Relaxed structures from a DFT study of interstitial H in amorphous In-Ga-Zn oxide (In:Ga:Zn = 3:1:2)

They can include metastable forms and reference structures, such as a clean host or a free molecule. Learned potentials proposed many of the starting structures, and made any amorphous part.

A periodic cell (Ga12HIn36O96Zn24, charge +1), relaxed in r2SCAN:
169
Lattice="12.8884 0 0 0 12.8884 0 0 0 12.8884" pbc="T T T"
Ga 4.219 7.46 0.005
In 1.393 5.592 0.098
In 0.545 12.387 0.067
Zn 3.515 1.254 0.208
In 9.207 5.072 0.227
O 9.793 10.334 0.157
O 9.055 0.326 0.307
O 10.548 6.881 0.362
O 12.69 9.834 0.379
O 4.406 2.93 0.537
In 6.521 3.062 0.544
O 8.628 2.838 0.79
O 4.815 10.44 1.118
O 1.936 1.033 1.215
O 0.487 7.201 1.21
Zn 11.203 10.776 1.371
Ga 5.673 12.244 1.43
O 0.263 4.511 1.484
O 7.997 7.62 1.454
In 6.455 9.148 1.491
In 0.302 2.41 1.56
O 5.103 7.41 1.642
In 1.411 9.084 1.618
O 7.368 11.385 1.609
Zn 6.564 6.066 1.686
Ga 8.419 1.333 1.903
O 12.352 12.394 1.851
O 6.558 1.144 1.983
In 11.765 6.038 2.057
O 2.156 11.006 2.06
O 11.144 2.203 2.191
O 6.099 4.249 2.281
O 9.801 5.167 2.258
Zn 4.243 3.674 2.432
O 2.984 5.083 2.677
Zn 2.866 1.019 2.974
O 4.584 12.443 2.953
O 9.159 0.334 3.235
O 2.823 8.52 3.153
In 3.973 10.383 3.163
O 10.499 10.913 3.196
Zn 11.091 0.427 3.305
In 9.054 6.997 3.284
O 11.055 7.572 3.316
O 6.058 9.74 3.445
O 1.149 2.475 3.456
In 8.425 11.092 3.455
In 0.738 11.731 3.467
O 8.33 2.932 3.596
In 3.82 6.706 3.628
O 0.211 9.683 3.628
O 7.114 6.377 3.735
O 4.142 2.258 3.813
In 10.301 3.686 3.772
In 1.292 4.587 3.801
In 5.749 0.874 4.024
O 12.113 4.91 3.985
O 8.751 9.038 4.249
In 6.923 4.26 4.293
O 2.204 0.006 4.484
In 11.064 9.39 4.462
O 1.747 6.544 4.72
O 12.376 0.056 4.794
In 6.727 8.351 4.793
O 7.327 12.267 4.806
Zn 8.476 1.357 4.866
O 5.032 4.724 5.01
In 1.523 8.739 4.973
O 9.748 5.639 5.073
Zn 11.552 6.418 5.076
O 10.24 2.061 5.247
O 3.518 10.236 5.244
O 4.774 7.463 5.342
In 0.955 1.744 5.392
O 6.663 1.987 5.553
Zn 3.786 3.352 5.585
O 1.905 3.837 5.73
O 12.023 8.075 5.887
O 1.076 10.567 6.274
In 2.93 11.956 6.272
O 7.263 7.198 6.428
Ga 6.632 11.541 6.364
Zn 4.197 8.925 6.517
O 6.431 9.75 6.461
O 5.121 12.633 6.456
O 10.798 10.544 6.576
O 7.452 4.575 6.688
In 5.639 5.831 6.734
In 2.065 5.96 6.708
Zn 8.834 6.107 6.654
O 12.512 2.767 6.759
In 12.514 12.003 6.759
O 2.232 8.114 6.901
O 1.436 0.507 7.031
Ga 5.653 1.471 7.035
Ga 10.803 2.135 6.955
O 3.969 2.135 7.123
Zn 10.93 8.647 7.397
O 3.822 5.293 7.524
Zn 9.656 11.805 7.484
O 7.793 12.085 7.715
O 11.051 0.421 7.752
O 0.473 5.478 7.968
In 1.037 9.393 8.048
O 9.676 3.05 8.053
Ga 7.892 3.537 8.12
Ga 0.396 3.661 8.149
O 9.363 7.648 8.09
In 7.115 8.434 8.06
O 4.681 9.007 8.417
O 6.589 2.229 8.469
O 3.081 11.804 8.469
In 2.764 1.211 8.621
O 6.17 6.599 8.829
O 12.852 11.215 8.796
O 12.259 8.483 8.904
O 1.996 3.246 9.084
Zn 3.271 4.752 9.304
Ga 3.813 10.345 9.329
Zn 4.456 7.309 9.426
Zn 12.703 6.526 9.464
Zn 7.741 11.319 9.497
O 12.181 2.954 9.561
O 9.843 11.396 9.566
O 10.923 5.76 9.658
O 7.492 9.476 9.707
In 11.773 0.626 9.794
O 8.093 4.337 9.773
O 2.8 6.566 9.823
O 2.142 9.606 9.836
O 1.055 0.791 9.929
Ga 9.801 7.169 9.852
O 4.407 1.147 10.034
In 10.219 3.795 10.038
Ga 5.647 2.516 10.084
Zn 1.456 11.704 10.08
In 11.547 10.25 10.205
H 9.812 12.101 10.233
O 4.944 4.219 10.404
O 10.052 1.532 10.729
In 6.749 5.743 10.717
O 4.78 10.719 10.836
In 0.854 2.609 10.949
Zn 2.123 7.965 10.955
O 10.598 8.56 10.974
Zn 5.406 12.613 11.027
O 8.51 6.884 11.135
Zn 6.142 9.287 11.06
O 7.448 12.181 11.211
O 0.506 6.829 11.318
O 12.047 11.983 11.279
Zn 8.275 1.079 11.382
O 5.359 7.517 11.402
O 6.706 2.133 11.518
O 2.163 11.828 11.866
O 1.949 3.74 12.132
O 10.606 3.974 12.093
Zn 3.868 4.18 12.055
O 12.6 1.615 12.526
In 12.11 7.993 12.459
O 7.323 9.667 12.521
In 9.016 8.373 12.6
Zn 3.534 10.717 12.582
O 2.825 8.707 12.701
O 7.11 5.102 12.754
O 3.397 5.872 12.784
Ga 8.306 11.415 12.828
O 4.838 12.857 12.825
In 10.519 2.001 12.882

A periodic cell (Ga12HIn36O96Zn24, charge +1), relaxed in HSE06:
169
Lattice="12.8884 0 0 0 12.8884 0 0 0 12.8884" pbc="T T T"
In 10.539 2.018 0.007
In 1.354 5.616 0.002
Ga 4.197 7.417 0.026
In 0.518 12.411 0.047
O 3.373 5.831 0.129
O 9.773 10.3 0.141
Zn 3.543 1.278 0.211
In 9.228 5.088 0.222
O 9.103 0.258 0.273
O 10.539 6.89 0.335
O 12.673 9.835 0.381
O 4.434 2.944 0.53
In 6.557 3.067 0.568
O 8.646 2.761 0.83
O 4.796 10.427 1.137
O 1.954 1.077 1.227
O 0.478 7.213 1.175
O 0.281 4.516 1.418
O 7.984 7.622 1.441
Zn 11.177 10.783 1.353
Ga 5.644 12.213 1.418
In 6.424 9.122 1.473
In 0.318 2.427 1.589
In 1.392 9.103 1.605
O 7.361 11.412 1.587
Zn 6.557 6.08 1.673
O 5.063 7.41 1.699
Ga 8.406 1.173 1.803
O 12.352 12.389 1.836
O 6.553 1.13 1.957
In 11.787 6.041 2.025
O 2.152 11.004 2.081
O 11.169 2.195 2.185
O 9.829 5.182 2.23
O 6.101 4.264 2.283
Zn 4.254 3.67 2.422
O 3.037 5.054 2.858
O 4.581 12.446 2.946
Zn 2.912 0.952 2.97
O 2.728 8.566 3.209
In 3.961 10.389 3.186
O 10.425 10.953 3.166
O 9.105 0.38 3.277
Zn 11.058 0.419 3.305
In 9.06 7 3.261
O 11.052 7.589 3.264
O 6.053 9.7 3.419
O 1.122 2.506 3.502
In 8.361 11.072 3.451
In 0.729 11.736 3.455
In 3.784 6.803 3.555
O 0.139 9.724 3.606
O 8.349 3.076 3.687
In 10.321 3.71 3.747
O 7.124 6.406 3.72
O 4.177 2.222 3.793
In 1.293 4.587 3.852
O 12.115 4.919 3.937
In 5.801 0.856 3.996
O 8.748 9.031 4.228
In 6.917 4.34 4.282
In 11 9.415 4.404
O 2.181 0.005 4.483
O 1.622 6.55 4.726
O 12.369 0.043 4.792
In 6.712 8.338 4.795
O 7.205 12.179 4.75
Zn 8.499 1.492 4.861
Zn 11.555 6.451 5.014
In 1.323 8.681 4.976
O 9.761 5.706 5.055
O 10.297 2.098 5.244
O 5.11 4.615 5.178
O 4.757 7.425 5.286
O 3.635 10.32 5.261
In 0.929 1.705 5.385
Zn 3.801 3.244 5.527
O 6.692 1.89 5.577
O 1.969 3.881 5.77
O 12.02 8.125 5.817
O 1.092 10.564 6.251
In 2.944 11.961 6.278
O 7.237 7.176 6.42
Zn 4.12 8.876 6.443
Ga 6.607 11.516 6.364
O 6.493 9.721 6.459
O 10.8 10.569 6.543
O 5.118 12.601 6.593
In 2.082 5.944 6.668
Zn 8.837 6.11 6.652
In 12.522 11.986 6.746
O 12.547 2.774 6.764
O 7.51 4.586 6.781
In 5.683 5.784 6.79
O 2.176 8.113 6.861
O 1.463 0.505 7.02
Ga 10.831 2.154 6.959
Ga 5.69 1.439 7.074
O 4.016 2.139 7.148
Zn 10.93 8.681 7.355
Zn 9.667 11.832 7.468
O 11.085 0.432 7.748
O 3.83 5.625 7.696
O 7.803 12.076 7.683
O 0.55 5.478 8.008
In 7.116 8.42 8.047
In 1.045 9.413 8.033
O 9.702 3.028 8.087
O 9.369 7.68 8.072
Ga 7.92 3.528 8.188
Ga 0.429 3.663 8.155
O 4.619 8.976 8.348
O 6.61 2.224 8.508
O 3.047 11.785 8.494
In 2.793 1.207 8.613
O 12.258 8.5 8.85
O 12.86 11.206 8.774
O 6.199 6.616 8.861
O 2.024 3.22 9.056
Zn 4.352 7.21 9.175
Ga 3.81 10.312 9.307
Zn 3.237 4.731 9.373
Zn 12.67 6.551 9.437
Zn 7.742 11.307 9.468
O 9.844 11.388 9.544
O 12.204 2.973 9.57
O 10.904 5.774 9.637
O 7.431 9.48 9.684
In 11.773 0.643 9.79
O 8.116 4.328 9.836
Ga 9.797 7.195 9.832
O 2.138 9.576 9.812
O 1.055 0.801 9.915
O 4.422 1.136 10.036
Ga 5.661 2.506 10.123
In 10.241 3.81 10.051
O 2.933 6.49 10.138
Zn 1.474 11.717 10.057
In 11.551 10.259 10.167
H 9.819 12.079 10.218
O 4.966 4.206 10.431
In 6.743 5.769 10.743
O 10.081 1.541 10.754
O 4.763 10.679 10.819
In 0.867 2.592 10.946
O 10.613 8.58 10.945
Zn 2.121 7.998 10.976
Zn 5.399 12.578 11.023
O 8.511 6.915 11.112
Zn 6.117 9.218 11.055
O 12.04 11.989 11.245
O 7.451 12.173 11.19
O 0.473 6.881 11.294
Zn 8.292 1.066 11.375
O 6.719 2.114 11.554
O 5.447 7.461 11.558
O 2.114 11.794 11.874
O 1.966 3.832 11.982
O 10.599 3.974 12.101
Zn 3.891 4.249 12.088
O 12.624 1.633 12.539
In 12.083 8.02 12.456
O 7.299 9.661 12.523
In 8.993 8.365 12.588
Zn 3.526 10.711 12.576
O 2.827 8.695 12.731
O 7.158 5.087 12.771
Ga 8.285 11.37 12.795
O 4.799 12.816 12.817

A periodic cell (Ga12HIn36O96Zn24, charge -1), relaxed in r2SCAN:
169
Lattice="12.8884 0 0 0 12.8884 0 0 0 12.8884" pbc="T T T"
In 10.496 2.123 0.029
Zn 3.483 1.16 0.085
In 9.149 5.256 0.089
O 10.622 6.95 0.214
O 9.854 10.369 0.169
In 0.609 12.491 0.215
O 9.135 0.28 0.299
O 4.394 2.848 0.531
In 6.515 3.012 0.567
O 12.846 10.344 0.692
O 8.6 2.776 0.845
O 0.469 7.298 1.036
O 4.82 10.434 1.097
O 1.968 1.073 1.241
O 8.01 7.597 1.37
In 6.451 9.114 1.44
Ga 5.688 12.226 1.431
O 0.259 4.567 1.47
Zn 11.091 11.074 1.45
In 0.298 2.45 1.584
Zn 6.512 6.028 1.641
O 5.087 7.4 1.588
In 1.452 9.065 1.646
O 7.398 11.384 1.602
Ga 8.425 1.204 1.837
In 11.76 6.152 1.938
O 6.571 1.108 2.012
O 12.335 12.623 2.006
O 9.789 5.259 2.135
O 2.181 11.007 2.144
O 11.128 2.333 2.213
O 6.047 4.224 2.29
Zn 4.203 3.61 2.412
O 2.983 5.051 2.682
Zn 2.916 0.967 2.963
O 4.598 12.428 2.952
In 9.032 7.027 3.232
O 2.845 8.492 3.159
In 3.987 10.37 3.165
O 9.162 0.375 3.269
O 11.039 7.62 3.263
O 10.47 10.935 3.26
O 6.056 9.718 3.393
Zn 11.097 0.65 3.471
O 1.128 2.501 3.47
In 8.409 11.079 3.48
In 0.711 11.747 3.514
In 3.816 6.662 3.647
O 0.224 9.682 3.637
O 8.327 3.065 3.67
In 10.278 3.79 3.687
O 7.069 6.411 3.668
O 4.162 2.225 3.834
In 1.264 4.608 3.793
O 12.094 4.976 3.913
In 5.771 0.83 4.06
O 8.717 9.018 4.233
In 6.874 4.321 4.29
O 2.217 0.02 4.49
In 11.079 9.399 4.474
O 1.757 6.552 4.712
Zn 8.488 1.474 4.849
In 6.689 8.343 4.767
O 7.307 12.232 4.803
O 12.4 0.074 4.87
O 4.987 4.752 5.019
O 9.71 5.693 5.004
Zn 11.535 6.443 5.018
In 1.531 8.749 4.995
O 10.315 2.078 5.166
O 3.519 10.229 5.236
In 0.986 1.75 5.405
O 4.738 7.468 5.35
O 6.676 1.977 5.575
Zn 3.783 3.327 5.589
O 1.916 3.852 5.71
O 12.042 8.048 5.862
O 1.099 10.559 6.289
In 2.955 11.959 6.269
O 7.201 7.19 6.397
O 6.396 9.749 6.427
Ga 6.681 11.539 6.407
O 5.154 12.625 6.421
Zn 4.191 8.939 6.531
O 10.848 10.477 6.507
Zn 8.803 6.123 6.61
O 12.526 2.773 6.739
O 7.425 4.583 6.674
In 2.084 5.96 6.695
In 5.611 5.834 6.764
In 12.557 12.008 6.816
Ga 10.826 2.112 6.911
O 2.237 8.113 6.922
O 1.458 0.497 7.029
Ga 5.628 1.456 7.036
O 3.939 2.094 7.123
Zn 10.928 8.61 7.387
O 3.811 5.253 7.543
Zn 9.737 11.698 7.51
O 11.059 0.418 7.693
O 7.865 11.999 7.737
O 0.476 5.464 7.891
O 9.644 2.997 7.989
O 9.285 7.612 7.984
In 7.095 8.468 8.02
Ga 7.871 3.505 8.076
Ga 0.398 3.657 8.143
In 1.022 9.385 8.082
O 4.672 9.038 8.428
O 3.163 11.831 8.419
O 6.563 2.207 8.464
In 2.718 1.159 8.667
O 6.17 6.614 8.83
O 12.249 8.385 8.846
O 12.846 11.152 8.812
O 1.993 3.215 9.08
Zn 3.224 4.745 9.327
Ga 3.783 10.38 9.339
Zn 12.584 6.443 9.351
Zn 4.472 7.356 9.446
O 10.785 5.748 9.532
O 10.082 11.488 9.509
O 12.168 3.141 9.553
Zn 8.121 11.273 9.6
O 8.044 4.299 9.731
O 7.491 9.487 9.676
In 11.477 0.296 9.847
O 2.84 6.581 9.825
Ga 9.611 7.105 9.77
O 0.903 0.762 9.867
O 2.132 9.637 9.874
In 10.187 3.775 9.995
O 4.394 1.13 10.075
Ga 5.648 2.488 10.098
In 11.52 10.133 10.272
Zn 1.261 11.708 10.278
O 4.923 4.188 10.415
In 6.669 5.672 10.711
O 10.194 8.573 10.733
O 10.064 1.608 10.758
O 4.769 10.713 10.847
In 0.731 2.549 10.913
Zn 2.017 7.931 10.917
Zn 6.157 9.307 11.029
Zn 5.462 12.582 11.011
O 0.504 6.542 11.183
O 8.468 6.699 11.207
O 7.478 12.164 11.221
Zn 8.316 1.047 11.352
O 5.355 7.535 11.397
O 12.25 11.885 11.371
O 6.741 2.114 11.509
O 2.256 11.998 11.938
O 1.917 3.626 12.112
O 10.523 4.044 12.064
Zn 3.826 4.101 12.072
In 12.152 7.972 12.089
In 9.064 8.407 12.545
O 7.353 9.671 12.497
Zn 3.541 10.71 12.549
O 12.558 1.651 12.592
O 2.796 8.71 12.674
H 12.649 10.095 12.655
O 7.021 5.041 12.762
O 3.371 5.831 12.755
Ga 8.333 11.403 12.809
O 4.929 12.874 12.814
In 1.353 5.532 12.887
Ga 4.176 7.436 12.851

A periodic cell (Ga12HIn36O96Zn24, charge -1), relaxed in HSE06:
169
Lattice="12.8884 0 0 0 12.8884 0 0 0 12.8884" pbc="T T T"
Zn 3.511 1.19 0.106
In 10.509 2.147 0.059
In 9.173 5.32 0.054
O 3.346 5.786 0.095
O 10.627 6.99 0.184
O 9.836 10.35 0.156
In 0.598 12.531 0.221
O 9.17 0.224 0.301
O 4.43 2.857 0.529
In 6.555 3.015 0.582
O 12.839 10.382 0.679
O 8.611 2.694 0.882
O 0.459 7.335 0.991
O 4.808 10.421 1.099
O 1.977 1.112 1.256
O 8.004 7.601 1.346
O 0.275 4.596 1.404
In 6.419 9.08 1.413
Zn 11.071 11.086 1.429
Ga 5.674 12.197 1.422
In 0.317 2.497 1.611
Zn 6.513 6.03 1.624
O 5.049 7.381 1.627
In 1.44 9.102 1.602
O 7.393 11.387 1.594
Ga 8.417 1.096 1.81
In 11.782 6.178 1.902
O 6.568 1.077 2.007
O 12.327 12.634 2.01
O 9.819 5.287 2.095
O 11.153 2.357 2.219
O 2.168 11.027 2.152
O 6.055 4.222 2.294
Zn 4.223 3.59 2.412
O 3.037 5.006 2.845
Zn 2.962 0.878 2.954
O 4.599 12.41 2.95
O 2.769 8.537 3.142
In 9.041 7.04 3.198
O 11.038 7.646 3.219
In 3.972 10.366 3.16
O 10.417 10.934 3.228
O 9.132 0.403 3.324
O 6.018 9.652 3.362
Zn 11.083 0.678 3.474
O 1.086 2.549 3.52
In 3.778 6.761 3.533
In 8.374 11.04 3.471
In 0.695 11.761 3.507
O 7.09 6.415 3.643
O 0.189 9.725 3.638
O 8.359 3.167 3.718
In 10.303 3.837 3.66
O 4.191 2.17 3.816
In 1.273 4.627 3.851
O 12.112 5.011 3.865
In 5.815 0.789 4.048
O 8.696 9.001 4.216
In 6.876 4.372 4.267
In 11.056 9.421 4.441
O 2.194 0.017 4.493
O 1.697 6.592 4.698
O 7.201 12.111 4.748
In 6.668 8.308 4.751
O 12.391 0.077 4.877
Zn 8.529 1.585 4.855
O 9.723 5.74 4.976
Zn 11.535 6.485 4.962
In 1.454 8.758 4.992
O 10.363 2.138 5.175
O 5.085 4.606 5.196
O 3.506 10.238 5.22
O 4.715 7.416 5.266
In 0.961 1.721 5.402
Zn 3.789 3.211 5.528
O 6.723 1.872 5.589
O 1.983 3.907 5.75
O 12.02 8.09 5.821
O 1.087 10.573 6.293
In 2.948 11.944 6.272
O 7.167 7.16 6.383
O 6.371 9.7 6.416
Ga 6.651 11.49 6.396
Zn 4.163 8.888 6.462
O 10.841 10.507 6.48
O 5.146 12.593 6.482
In 2.111 5.975 6.646
Zn 8.807 6.123 6.596
O 12.564 2.786 6.754
O 7.499 4.579 6.758
In 5.665 5.758 6.818
In 12.554 12.01 6.82
Ga 10.858 2.137 6.924
O 2.189 8.128 6.899
O 1.478 0.499 7.019
Ga 5.667 1.42 7.059
O 3.988 2.091 7.146
Zn 10.904 8.642 7.356
Zn 9.738 11.718 7.504
O 11.08 0.433 7.699
O 3.822 5.622 7.724
O 7.858 11.955 7.702
O 0.565 5.482 7.924
O 9.679 2.976 8.036
O 9.266 7.628 7.96
In 7.076 8.441 8.002
Ga 7.908 3.49 8.146
Ga 0.441 3.677 8.149
In 0.997 9.401 8.072
O 4.609 8.98 8.379
O 3.139 11.802 8.418
O 6.588 2.194 8.488
In 2.744 1.149 8.658
O 12.224 8.4 8.804
O 12.831 11.156 8.816
O 6.209 6.609 8.858
O 2.03 3.197 9.047
Zn 4.372 7.229 9.213
Zn 12.547 6.462 9.315
Ga 3.772 10.338 9.311
Zn 3.196 4.726 9.39
O 10.757 5.762 9.506
O 10.078 11.486 9.501
O 12.208 3.216 9.573
O 7.41 9.494 9.638
Zn 8.112 11.248 9.583
Ga 9.593 7.125 9.748
O 8.061 4.273 9.798
O 2.12 9.602 9.841
In 11.446 0.278 9.853
O 0.917 0.777 9.852
In 10.214 3.79 10.017
O 4.42 1.11 10.06
Ga 5.669 2.471 10.125
O 2.987 6.484 10.191
In 11.516 10.13 10.283
Zn 1.241 11.727 10.278
O 4.949 4.167 10.441
In 6.661 5.689 10.741
O 10.119 8.617 10.681
O 10.095 1.612 10.792
O 4.751 10.676 10.82
In 0.735 2.534 10.908
Zn 2.017 7.959 10.925
Zn 6.124 9.236 11.022
Zn 5.46 12.547 11.008
O 0.471 6.596 11.149
O 8.477 6.696 11.204
O 7.487 12.157 11.211
Zn 8.337 1.036 11.377
O 12.237 11.921 11.371
O 6.749 2.086 11.542
O 5.439 7.472 11.526
O 1.938 3.682 12.001
O 2.212 11.973 11.951
O 10.505 4.048 12.079
Zn 3.848 4.156 12.105
In 12.147 8.026 12.079
In 9.048 8.419 12.514
O 7.328 9.667 12.492
Zn 3.544 10.711 12.529
O 12.58 1.693 12.62
H 12.651 10.159 12.64
O 2.806 8.701 12.685
O 7.066 5.026 12.782
In 1.327 5.55 12.79
Ga 4.154 7.385 12.848
Ga 8.317 11.374 12.793
O 4.893 12.831 12.81

A periodic cell (Ga12HIn36O96Zn24, charge -1), relaxed in r2SCAN:
169
Lattice="12.8884 0 0 0 12.8884 0 0 0 12.8884" pbc="T T T"
In 10.532 2.06 0.021
Zn 3.493 1.177 0.095
In 9.194 5.123 0.213
O 3.397 5.761 0.211
O 9.793 10.346 0.151
In 0.61 12.376 0.157
O 9.092 0.328 0.325
O 10.544 6.915 0.394
O 12.689 9.84 0.406
O 4.39 2.876 0.504
In 6.517 3.034 0.546
O 8.634 2.84 0.815
O 4.794 10.458 1.081
O 1.966 1.064 1.229
O 0.486 7.202 1.203
In 6.401 9.12 1.438
Zn 11.2 10.794 1.355
Ga 5.691 12.258 1.42
O 0.314 4.533 1.494
O 7.967 7.611 1.455
In 0.332 2.439 1.569
In 1.414 9.075 1.574
O 7.37 11.387 1.606
Zn 6.518 6.046 1.685
O 5.053 7.401 1.653
Ga 8.428 1.315 1.9
O 12.335 12.415 1.879
O 6.574 1.134 2.028
O 2.107 11.031 2.011
In 11.779 6.056 2.055
O 11.168 2.244 2.208
O 9.807 5.184 2.248
O 6.071 4.218 2.293
Zn 4.227 3.599 2.384
Zn 2.918 0.969 2.949
O 3.059 4.998 2.861
O 4.58 12.438 2.928
O 2.794 8.557 3.111
In 3.956 10.397 3.114
O 10.473 10.885 3.158
O 9.175 0.348 3.256
Zn 11.102 0.486 3.319
In 9.034 6.992 3.286
O 11.037 7.579 3.317
O 6.026 9.714 3.402
In 8.421 11.066 3.438
O 1.149 2.496 3.482
In 3.807 6.764 3.528
In 0.717 11.726 3.473
O 8.339 2.966 3.6
O 0.194 9.694 3.627
O 7.09 6.35 3.726
O 4.176 2.204 3.824
In 10.297 3.721 3.769
In 1.282 4.604 3.829
O 12.102 4.93 3.988
In 5.765 0.792 4.094
O 8.71 9.018 4.249
In 6.895 4.237 4.301
In 11.055 9.399 4.452
O 2.204 12.877 4.454
O 1.685 6.588 4.675
O 12.379 0.061 4.793
In 6.681 8.337 4.772
O 7.337 12.212 4.79
Zn 8.508 1.398 4.862
In 1.513 8.775 4.963
O 9.725 5.669 5.081
Zn 11.538 6.435 5.085
O 10.271 2.108 5.233
O 5.079 4.615 5.189
O 3.506 10.234 5.186
O 4.741 7.43 5.29
In 0.947 1.722 5.383
Zn 3.775 3.241 5.53
O 6.723 1.984 5.565
O 1.966 3.89 5.756
O 11.971 8.087 5.904
In 2.934 11.937 6.243
O 1.074 10.548 6.306
O 5.152 12.697 6.295
O 7.214 7.214 6.422
O 10.75 10.58 6.439
Ga 6.634 11.536 6.371
Zn 4.175 8.911 6.479
O 6.344 9.749 6.455
O 12.544 2.786 6.721
In 2.065 5.991 6.653
Zn 8.807 6.13 6.676
O 7.481 4.595 6.768
In 5.65 5.811 6.791
O 2.246 8.154 6.841
In 12.524 11.997 6.772
Ga 10.833 2.175 6.948
O 1.47 0.502 7
Ga 5.688 1.494 7.041
O 4.007 2.155 7.176
Zn 10.769 8.735 7.32
Zn 9.668 11.825 7.469
O 11.065 0.458 7.665
O 7.781 12.072 7.71
O 3.796 5.675 7.75
O 0.474 5.463 7.879
O 9.703 3.064 8.066
Ga 0.421 3.666 8.131
O 9.274 7.647 8.09
In 7.083 8.461 8.067
In 0.947 9.309 8.097
Ga 7.922 3.542 8.182
O 4.604 8.967 8.419
O 3.287 11.861 8.351
O 6.616 2.22 8.5
In 2.76 1.152 8.641
O 11.966 8.635 8.845
O 12.82 11.224 8.763
O 6.197 6.627 8.863
O 2.021 3.213 9.05
H 1.265 7.559 9.081
Zn 4.348 7.209 9.24
Zn 12.711 6.638 9.341
Ga 3.791 10.381 9.301
Zn 3.225 4.709 9.393
O 12.195 3.073 9.537
O 9.975 11.624 9.467
O 10.959 5.832 9.619
Zn 8.011 11.361 9.564
O 7.513 9.534 9.689
In 11.517 0.385 9.805
O 8.132 4.36 9.82
Ga 9.798 7.202 9.848
O 0.956 0.755 9.861
O 2.107 9.774 9.871
In 10.278 3.858 10.047
O 4.408 1.129 10.081
Ga 5.659 2.486 10.121
In 11.378 10.271 10.142
Zn 1.259 11.689 10.237
O 4.971 4.186 10.434
O 3.114 6.39 10.385
O 10.088 1.629 10.775
In 6.728 5.762 10.753
Zn 2.045 7.96 10.79
O 4.78 10.69 10.818
In 0.78 2.533 10.913
O 10.54 8.568 11.023
Zn 6.155 9.263 11.029
Zn 5.444 12.562 11.009
O 8.537 6.845 11.165
O 7.46 12.19 11.236
O 0.456 6.812 11.338
O 12.218 11.863 11.301
Zn 8.333 1.059 11.366
O 6.77 2.137 11.521
O 5.504 7.5 11.565
O 2.26 11.968 11.915
O 1.916 3.749 12.012
O 10.631 4.037 12.122
Zn 3.844 4.205 12.07
In 12.095 8.018 12.453
O 7.323 9.685 12.512
Zn 3.527 10.644 12.505
O 12.604 1.604 12.573
In 8.997 8.379 12.616
O 2.809 8.669 12.638
O 4.943 0.021 12.806
O 7.098 5.084 12.788
Ga 4.169 7.368 12.836
Ga 8.313 11.427 12.826
In 1.359 5.593 12.886
